Relaxed crystal structures

Li5NCl2 (R-3m), relaxed in r2SCAN+D4:
{"group": "R-3m", "cell": {"a": 3.61, "c": 28.429}, "sites": [["N", "3a", 0, 0, 0], ["Cl", "6c", 0, 0, 0.2183], ["Li", "6c", 0, 0, 0.0668], ["Li", "6c", 0, 0, 0.3256], ["Li", "3b", 0, 0, 0.5]]}

Li6NCl3 (Fm-3m), relaxed in r2SCAN+D4:
{"group": "Fm-3m", "cell": {"a": 8.552}, "sites": [["N", "4a", 0, 0, 0], ["Cl", "4b", 0.5, 0.5, 0.5], ["Cl", "8c", 0.25, 0.25, 0.25], ["Li", "24e", 0.2187, 0, 0]]}

Li6NCl3 (R-3), relaxed in r2SCAN+D4:
{"group": "R-3", "cell": {"a": 6.012, "c": 14.744}, "sites": [["Li", "18f", 0.028, 0.268, 0.0768], ["N", "3a", 0, 0, 0], ["Cl", "3b", 0, 0, 0.5], ["Cl", "6c", 0, 0, 0.2371]]}

Li3ZnNCl2 (R3m), relaxed in r2SCAN+D4:
{"group": "R3m", "cell": {"a": 3.475, "c": 29.073}, "sites": [["N", "3a", 0, 0, 0], ["Cl", "3a", 0, 0, 0.2181], ["Cl", "3a", 0, 0, 0.7816], ["Li", "3a", 0, 0, 0.0662], ["Li", "3a", 0, 0, 0.9337], ["Zn", "3a", 0, 0, 0.3334], ["Li", "3a", 0, 0, 0.4995]]}

Zn2NCl (I-42d), relaxed in r2SCAN+D4:
{"group": "I-42d", "cell": {"a": 5.187, "c": 9.633}, "sites": [["N", "4a", 0, 0, 0], ["Cl", "4b", 0, 0, 0.5], ["Zn", "8d", 0.1295, 0.25, 0.125]]}

HfNCl (Pmmn), relaxed in PBE+D3:
{"group": "Pmmn", "origin": 2, "cell": {"a": 4.132, "b": 3.486, "c": 8.051}, "sites": [["Hf", "2b", 0.25, 0.75, 0.1087], ["N", "2a", 0.25, 0.25, 0.9565], ["Cl", "2a", 0.25, 0.25, 0.3465]]}

Li5NCl2 (I-4m2), relaxed in r2SCAN+D4:
{"group": "I-4m2", "cell": {"a": 3.571, "c": 17.25}, "sites": [["N", "2a", 0, 0, 0], ["Cl", "4e", 0, 0, 0.3371], ["Li", "4f", 0, 0.5, 0.0589], ["Li", "4f", 0, 0.5, 0.9353], ["Li", "2c", 0, 0.5, 0.25]]}

Li6NCl3 (I4/m), relaxed in r2SCAN+D4:
{"group": "I4/m", "cell": {"a": 6.002, "c": 8.448}, "sites": [["N", "2a", 0, 0, 0], ["Cl", "2b", 0, 0, 0.5], ["Cl", "4d", 0, 0.5, 0.25], ["Li", "4e", 0, 0, 0.2213], ["Li", "8h", 0.2906, 0.1262, 0]]}
